Relaxed structures from a DFT study of interstitial B at the Lomer edge dislocation in Si (Fd-3m)

They can include metastable forms and reference structures, such as a clean host or a free molecule. Learned potentials proposed many of the starting structures, and made any amorphous part.

The defect in the dipole's cell (BSi560, charge +1, net moment 0.1 μB), relaxed in r2SCAN with forces of up to 0.14 eV/Å left:
561
Lattice="19.118 -19.3038 -1.9265 19.1181 19.3038 1.9234 0 0 15.3992" pbc="T T T"
Si 19.235 -17.238 -0.003
Si 21.241 -15.856 -0.003
Si 17.434 -15.812 -0.003
Si 15.89 -11.697 -0.002
Si 19.634 -11.735 -0.003
Si 23.471 -11.726 -0.004
Si 12.126 -11.578 -0.001
Si 25.446 -10.36 -0.004
Si 14.046 -10.308 -0.001
Si 17.776 -10.33 -0.002
Si 21.551 -10.341 -0.003
Si 8.275 -6.479 -0.002
Si 12.109 -6.48 -0.002
Si 15.811 -6.318 -0.003
Si 19.504 -6.203 -0.005
Si 23.357 -6.179 -0.011
Si 27.298 -6.043 -0.016
Si 31.259 -5.975 0.021
Si 10.193 -5.239 -0.002
Si 6.496 -5.023 -0.001
Si 13.889 -5.026 -0.002
Si 17.557 -4.818 -0.002
Si 21.36 -4.81 -0.003
Si 25.229 -4.747 -0.008
Si 33.331 -4.66 0.047
Si 29.232 -4.577 -0.007
Si 9.008 -1.242 -0.002
Si 11.386 -1.242 -0.002
Si 5.436 -0.759 -0.002
Si 14.96 -0.759 -0.003
Si 1.583 -0.7 -0.003
Si 18.818 -0.706 -0.003
Si 22.678 -0.669 -0.006
Si 35.972 -0.654 0.002
Si 26.592 -0.566 0.001
Si 32.222 -0.547 0.153
Si 18.891 -18.58 1.923
Si 17.606 -14.471 1.928
Si 21.412 -14.489 1.923
Si 19.548 -13.096 1.925
Si 23.406 -13.127 1.923
Si 15.821 -13.012 1.923
Si 10.194 -9.025 1.924
Si 14.043 -9.023 1.924
Si 17.772 -8.993 1.923
Si 21.54 -8.955 1.923
Si 25.436 -8.928 1.922
Si 29.306 -8.901 1.922
Si 8.265 -7.753 1.924
Si 12.123 -7.754 1.924
Si 15.884 -7.63 1.924
Si 19.612 -7.567 1.923
Si 23.452 -7.568 1.923
Si 27.354 -7.473 1.922
Si 10.195 -3.995 1.924
Si 6.6 -3.725 1.925
Si 13.79 -3.726 1.924
Si 17.345 -3.464 1.923
Si 21.127 -3.446 1.923
Si 24.963 -3.378 1.923
Si 28.88 -3.182 1.92
Si 33.488 -3.157 1.923
Si 8.514 -2.475 1.923
Si 11.878 -2.475 1.924
Si 5.015 -2.091 1.924
Si 15.376 -2.092 1.924
Si 19.143 -2.051 1.924
Si 22.941 -2.026 1.923
Si 26.792 -1.952 1.923
Si 35.651 -2.015 1.922
B 32.235 -1.588 1.924
Si 30.298 -1.252 1.922
Si 7.955 1.906 1.923
Si 12.444 1.905 1.924
Si 3.965 2.031 1.923
Si 16.437 2.03 1.924
Si 20.292 2.057 1.923
Si 24.089 2.09 1.924
Si 34.593 2.137 1.922
Si 27.637 2.432 1.923
Si 31.001 2.424 1.922
Si 10.199 3.127 1.924
Si 6.062 3.356 1.923
Si 14.337 3.356 1.924
Si 18.281 3.445 1.924
Si 22.11 3.459 1.924
Si 25.715 3.691 1.924
Si 32.919 3.69 1.921
Si 29.319 3.957 1.923
Si 8.26 7.501 1.924
Si 12.13 7.506 1.924
Si 16.032 7.589 1.925
Si 19.876 7.569 1.925
Si 23.616 7.611 1.923
Si 27.387 7.723 1.922
Si 10.193 8.95 1.925
Si 14.055 8.961 1.926
Si 17.955 8.97 1.926
Si 21.729 8.981 1.924
Si 25.464 8.995 1.922
Si 29.314 8.997 1.922
Si 23.69 12.989 1.922
Si 19.984 13.115 1.924
Si 16.097 13.185 1.942
Si 18.126 14.515 1.93
Si 21.94 14.492 1.923
Si 32.224 -0.545 3.691
Si 21.237 -15.859 3.849
Si 15.89 -11.696 3.847
Si 23.471 -11.726 3.848
Si 12.125 -11.578 3.847
Si 25.446 -10.36 3.849
Si 14.046 -10.308 3.85
Si 17.776 -10.33 3.848
Si 21.551 -10.341 3.85
Si 31.26 -5.974 3.823
Si 10.193 -5.239 3.85
Si 6.497 -5.024 3.85
Si 13.889 -5.026 3.85
Si 17.557 -4.818 3.85
Si 21.36 -4.81 3.85
Si 33.331 -4.66 3.799
Si 29.233 -4.574 3.85
Si 9.008 -1.242 3.849
Si 14.96 -0.759 3.85
Si 35.972 -0.653 3.842
Si 26.593 -0.566 3.845
Si 7.562 0.555 3.849
Si 12.834 0.555 3.85
Si 3.633 0.679 3.849
Si 30.506 1.089 3.77
Si 28.117 1.173 3.836
Si 10.198 4.589 3.849
Si 6.182 4.753 3.849
Si 14.214 4.755 3.849
Si 18.103 4.816 3.849
Si 21.921 4.814 3.85
Si 25.612 4.998 3.846
Si 33.016 4.993 3.846
Si 29.319 5.202 3.846
Si 8.238 6.053 3.849
Si 12.156 6.056 3.849
Si 16.105 6.183 3.849
Si 19.973 6.2 3.849
Si 23.687 6.297 3.847
Si 27.399 6.447 3.847
Si 31.234 6.449 3.846
Si 21.729 10.319 3.849
Si 25.463 10.281 3.848
Si 14.054 10.401 3.848
Si 17.954 10.364 3.849
Si 19.886 11.747 3.849
Si 23.62 11.676 3.848
Si 16.039 11.76 3.849
Si 12.123 11.854 3.848
Si 22.159 15.847 3.849
Si 18.364 15.887 3.849
Si 20.362 17.263 3.847
Si 19.229 -17.242 3.851
Si 17.431 -15.813 3.861
Si 19.634 -11.735 3.851
Si 8.276 -6.48 3.85
Si 12.109 -6.481 3.85
Si 15.81 -6.319 3.85
Si 19.503 -6.203 3.851
Si 23.357 -6.178 3.856
Si 27.299 -6.041 3.859
Si 25.229 -4.747 3.853
Si 11.386 -1.242 3.85
Si 5.436 -0.759 3.85
Si 1.583 -0.699 3.851
Si 18.819 -0.706 3.851
Si 22.678 -0.669 3.852
Si 16.767 0.677 3.85
Si 20.631 0.714 3.851
Si 24.493 0.761 3.852
Si 34.214 0.843 3.872
Si 29.313 -3.081 5.742
Si 31.627 -1.851 5.673
Si 31.012 2.373 5.724
Si 29.333 3.92 5.744
Si 18.865 -18.588 5.772
Si 17.606 -14.473 5.784
Si 21.41 -14.489 5.774
Si 19.548 -13.096 5.779
Si 23.405 -13.127 5.774
Si 15.82 -13.014 5.769
Si 10.194 -9.028 5.775
Si 14.042 -9.025 5.776
Si 17.77 -8.995 5.775
Si 21.541 -8.956 5.776
Si 25.436 -8.932 5.779
Si 29.309 -8.898 5.767
Si 8.266 -7.756 5.775
Si 12.122 -7.756 5.776
Si 15.883 -7.633 5.776
Si 19.612 -7.569 5.776
Si 23.452 -7.572 5.779
Si 27.353 -7.48 5.779
Si 10.195 -3.993 5.774
Si 6.593 -3.723 5.775
Si 13.799 -3.724 5.774
Si 17.371 -3.46 5.774
Si 21.192 -3.438 5.774
Si 25.136 -3.344 5.774
Si 33.488 -3.328 5.761
Si 8.51 -2.474 5.774
Si 11.882 -2.475 5.775
Si 5.002 -2.092 5.774
Si 15.391 -2.093 5.774
Si 19.181 -2.05 5.775
Si 23.032 -2.02 5.775
Si 35.593 -2.003 5.765
Si 27.032 -1.898 5.768
Si 7.953 1.906 5.774
Si 12.444 1.905 5.775
Si 3.962 2.031 5.775
Si 16.438 2.03 5.775
Si 20.292 2.057 5.776
Si 24.089 2.092 5.776
Si 34.584 2.135 5.8
Si 27.624 2.426 5.758
Si 10.198 3.127 5.774
Si 6.06 3.355 5.774
Si 14.338 3.356 5.775
Si 18.282 3.445 5.775
Si 22.11 3.46 5.776
Si 25.71 3.695 5.768
Si 32.904 3.68 5.765
Si 8.26 7.501 5.774
Si 12.13 7.507 5.773
Si 16.033 7.589 5.773
Si 19.876 7.569 5.774
Si 23.616 7.61 5.772
Si 27.386 7.722 5.772
Si 10.193 8.951 5.772
Si 14.055 8.961 5.771
Si 17.955 8.97 5.773
Si 21.729 8.981 5.773
Si 25.464 8.995 5.772
Si 29.313 8.997 5.772
Si 23.691 12.987 5.775
Si 19.985 13.115 5.774
Si 16.097 13.185 5.756
Si 18.126 14.514 5.767
Si 21.941 14.49 5.773
Si 19.216 -17.247 7.697
Si 21.228 -15.863 7.696
Si 17.4 -15.843 7.696
Si 15.885 -11.702 7.699
Si 19.637 -11.731 7.699
Si 23.473 -11.726 7.7
Si 12.121 -11.587 7.7
Si 25.447 -10.36 7.702
Si 14.041 -10.314 7.7
Si 17.773 -10.334 7.699
Si 21.553 -10.34 7.7
Si 8.277 -6.479 7.699
Si 12.112 -6.479 7.699
Si 15.818 -6.316 7.699
Si 19.518 -6.198 7.699
Si 23.385 -6.164 7.698
Si 27.349 -6.014 7.691
Si 31.276 -6.007 7.691
Si 10.195 -5.239 7.699
Si 6.496 -5.024 7.699
Si 13.894 -5.025 7.699
Si 17.568 -4.817 7.699
Si 21.381 -4.808 7.699
Si 25.275 -4.737 7.697
Si 33.344 -4.72 7.691
Si 29.317 -4.54 7.683
Si 9.006 -1.241 7.698
Si 11.386 -1.241 7.7
Si 5.427 -0.76 7.699
Si 14.967 -0.76 7.699
Si 1.562 -0.703 7.699
Si 18.832 -0.707 7.699
Si 22.704 -0.669 7.699
Si 35.925 -0.661 7.695
Si 26.649 -0.555 7.697
Si 31.983 -0.547 7.661
Si 7.557 0.554 7.699
Si 12.838 0.554 7.699
Si 3.62 0.676 7.698
Si 16.774 0.675 7.699
Si 20.645 0.713 7.7
Si 24.518 0.759 7.699
Si 34.114 0.773 7.692
Si 28.124 1.219 7.697
Si 30.507 1.226 7.694
Si 10.198 4.59 7.699
Si 6.182 4.753 7.699
Si 14.214 4.756 7.699
Si 18.103 4.817 7.699
Si 21.921 4.814 7.7
Si 25.612 4.996 7.694
Si 33.012 4.995 7.688
Si 29.328 5.181 7.675
Si 8.239 6.054 7.699
Si 12.156 6.058 7.698
Si 16.105 6.184 7.698
Si 19.973 6.201 7.699
Si 23.688 6.295 7.696
Si 27.407 6.433 7.687
Si 31.228 6.446 7.693
Si 21.729 10.317 7.699
Si 25.466 10.275 7.701
Si 14.051 10.406 7.69
Si 17.95 10.369 7.693
Si 19.886 11.746 7.698
Si 23.623 11.672 7.699
Si 16.034 11.77 7.683
Si 12.123 11.867 7.68
Si 22.137 15.848 7.698
Si 18.315 15.88 7.696
Si 20.33 17.261 7.696
Si 18.866 -18.588 9.621
Si 17.603 -14.475 9.61
Si 21.408 -14.492 9.619
Si 19.546 -13.1 9.616
Si 23.403 -13.131 9.62
Si 15.819 -13.015 9.627
Si 10.195 -9.028 9.623
Si 14.044 -9.023 9.623
Si 17.775 -8.993 9.622
Si 21.549 -8.95 9.622
Si 25.451 -8.918 9.622
Si 29.315 -8.901 9.622
Si 8.266 -7.755 9.623
Si 12.123 -7.755 9.623
Si 15.886 -7.632 9.623
Si 19.618 -7.567 9.622
Si 23.464 -7.563 9.623
Si 27.377 -7.458 9.622
Si 10.195 -3.992 9.623
Si 6.591 -3.723 9.624
Si 13.8 -3.723 9.623
Si 17.376 -3.459 9.623
Si 21.201 -3.436 9.623
Si 25.15 -3.342 9.623
Si 33.477 -3.333 9.622
Si 29.316 -3.095 9.621
Si 8.509 -2.474 9.623
Si 11.882 -2.475 9.624
Si 4.998 -2.093 9.623
Si 15.394 -2.094 9.623
Si 19.187 -2.051 9.624
Si 23.043 -2.021 9.623
Si 35.581 -2.01 9.621
Si 27.048 -1.898 9.623
Si 31.584 -1.886 9.621
Si 7.95 1.905 9.623
Si 12.446 1.906 9.624
Si 3.955 2.029 9.623
Si 16.44 2.03 9.624
Si 20.295 2.057 9.624
Si 24.095 2.09 9.624
Si 34.534 2.095 9.621
Si 27.626 2.453 9.623
Si 31.006 2.451 9.622
Si 10.198 3.127 9.623
Si 6.057 3.354 9.623
Si 14.338 3.357 9.624
Si 18.283 3.446 9.624
Si 22.112 3.458 9.625
Si 25.705 3.701 9.624
Si 32.919 3.706 9.621
Si 29.316 3.967 9.623
Si 8.263 7.503 9.623
Si 12.132 7.508 9.622
Si 16.032 7.592 9.621
Si 19.874 7.572 9.622
Si 23.618 7.607 9.623
Si 27.398 7.701 9.622
Si 10.196 8.954 9.621
Si 14.055 8.966 9.618
Si 17.953 8.975 9.619
Si 21.731 8.979 9.623
Si 25.473 8.981 9.622
Si 29.312 8.992 9.623
Si 23.69 12.989 9.623
Si 19.985 13.114 9.623
Si 16.117 13.155 9.62
Si 18.122 14.509 9.621
Si 21.939 14.49 9.622
Si 19.229 -17.243 11.543
Si 21.236 -15.86 11.544
Si 17.43 -15.815 11.533
Si 15.89 -11.696 11.548
Si 19.634 -11.737 11.542
Si 23.472 -11.728 11.542
Si 25.446 -10.361 11.541
Si 14.046 -10.308 11.548
Si 17.777 -10.331 11.546
Si 21.551 -10.344 11.542
Si 8.277 -6.479 11.547
Si 12.112 -6.479 11.548
Si 15.817 -6.317 11.547
Si 19.518 -6.198 11.546
Si 23.385 -6.165 11.547
Si 10.194 -5.239 11.548
Si 6.496 -5.024 11.548
Si 13.893 -5.026 11.547
Si 17.568 -4.818 11.547
Si 21.381 -4.808 11.547
Si 25.275 -4.737 11.548
Si 9.006 -1.241 11.548
Si 11.386 -1.241 11.548
Si 5.427 -0.76 11.548
Si 14.967 -0.76 11.547
Si 1.562 -0.703 11.548
Si 18.832 -0.707 11.547
Si 22.704 -0.668 11.547
Si 35.925 -0.661 11.547
Si 26.649 -0.554 11.549
Si 7.557 0.554 11.548
Si 12.837 0.554 11.548
Si 3.62 0.676 11.547
Si 16.774 0.675 11.548
Si 20.644 0.713 11.548
Si 24.518 0.758 11.549
Si 34.114 0.772 11.55
Si 28.123 1.22 11.548
Si 10.199 4.591 11.548
Si 6.183 4.753 11.547
Si 14.214 4.758 11.548
Si 18.101 4.82 11.548
Si 21.918 4.817 11.548
Si 8.24 6.054 11.547
Si 12.157 6.06 11.548
Si 16.103 6.188 11.548
Si 19.97 6.204 11.548
Si 21.73 10.316 11.548
Si 25.467 10.275 11.544
Si 14.057 10.396 11.548
Si 17.957 10.361 11.549
Si 19.887 11.746 11.548
Si 23.623 11.672 11.545
Si 16.042 11.754 11.549
Si 12.132 11.85 11.548
Si 22.134 15.847 11.548
Si 18.308 15.877 11.548
Si 20.323 17.258 11.546
Si 12.126 -11.578 11.551
Si 27.349 -6.014 11.552
Si 31.276 -6.008 11.552
Si 33.344 -4.719 11.553
Si 29.317 -4.541 11.56
Si 31.983 -0.547 11.582
Si 30.507 1.226 11.551
Si 25.611 4.997 11.554
Si 33.011 4.993 11.555
Si 29.327 5.181 11.571
Si 23.686 6.295 11.55
Si 27.407 6.432 11.557
Si 31.228 6.445 11.553
Si 34.583 2.133 13.443
Si 18.891 -18.58 13.47
Si 17.607 -14.472 13.466
Si 21.412 -14.489 13.469
Si 19.548 -13.096 13.469
Si 23.406 -13.126 13.469
Si 15.821 -13.012 13.472
Si 10.194 -9.026 13.473
Si 14.044 -9.023 13.473
Si 17.772 -8.994 13.471
Si 21.539 -8.959 13.467
Si 25.435 -8.934 13.464
Si 29.309 -8.899 13.476
Si 8.265 -7.754 13.473
Si 12.123 -7.755 13.473
Si 15.885 -7.631 13.472
Si 19.613 -7.569 13.47
Si 23.451 -7.574 13.465
Si 27.352 -7.481 13.464
Si 10.195 -3.993 13.473
Si 6.593 -3.723 13.473
Si 13.798 -3.724 13.472
Si 17.371 -3.46 13.471
Si 21.192 -3.438 13.471
Si 25.135 -3.343 13.471
Si 33.489 -3.328 13.484
Si 29.313 -3.083 13.501
Si 8.51 -2.475 13.472
Si 11.882 -2.476 13.473
Si 5.002 -2.092 13.473
Si 15.391 -2.093 13.473
Si 19.18 -2.05 13.473
Si 23.031 -2.021 13.471
Si 35.594 -2.003 13.477
Si 27.032 -1.898 13.477
Si 7.953 1.906 13.472
Si 12.444 1.906 13.472
Si 3.962 2.03 13.471
Si 16.437 2.031 13.472
Si 20.291 2.058 13.471
Si 24.087 2.093 13.47
Si 27.624 2.427 13.488
Si 31.013 2.372 13.52
Si 10.199 3.128 13.472
Si 6.061 3.355 13.471
Si 14.337 3.357 13.473
Si 18.28 3.447 13.472
Si 22.107 3.461 13.472
Si 25.709 3.694 13.479
Si 32.904 3.679 13.479
Si 29.335 3.919 13.501
Si 8.263 7.502 13.473
Si 12.131 7.508 13.474
Si 16.031 7.591 13.476
Si 19.873 7.571 13.476
Si 23.616 7.61 13.474
Si 27.387 7.722 13.473
Si 10.196 8.954 13.475
Si 14.054 8.965 13.478
Si 17.952 8.974 13.478
Si 21.729 8.98 13.474
Si 25.464 8.994 13.471
Si 29.313 8.996 13.473
Si 23.691 12.987 13.471
Si 19.986 13.114 13.474
Si 16.117 13.155 13.477
Si 18.123 14.509 13.475
Si 21.939 14.489 13.472
Si 31.625 -1.852 13.569
Si 7.562 0.555 15.397
Si 12.834 0.555 15.397
Si 3.633 0.679 15.396
Si 16.767 0.677 15.397
Si 20.63 0.714 15.396
Si 24.491 0.761 15.394
Si 34.213 0.841 15.371
Si 28.116 1.173 15.409
Si 10.199 4.59 15.398
Si 6.183 4.753 15.397
Si 14.214 4.756 15.398
Si 18.102 4.817 15.398
Si 21.92 4.815 15.398
Si 25.613 4.998 15.401
Si 33.016 4.993 15.396
Si 29.32 5.202 15.399
Si 8.239 6.054 15.397
Si 12.156 6.057 15.398
Si 16.105 6.184 15.399
Si 19.972 6.201 15.399
Si 23.687 6.296 15.4
Si 27.399 6.446 15.397
Si 31.234 6.449 15.398
Si 21.728 10.318 15.398
Si 25.463 10.28 15.396
Si 14.051 10.405 15.406
Si 17.949 10.369 15.405
Si 19.885 11.747 15.399
Si 23.62 11.675 15.396
Si 16.033 11.77 15.414
Si 12.123 11.866 15.416
Si 22.138 15.847 15.397
Si 18.315 15.88 15.401
Si 20.33 17.26 15.397
Si 30.505 1.087 15.476
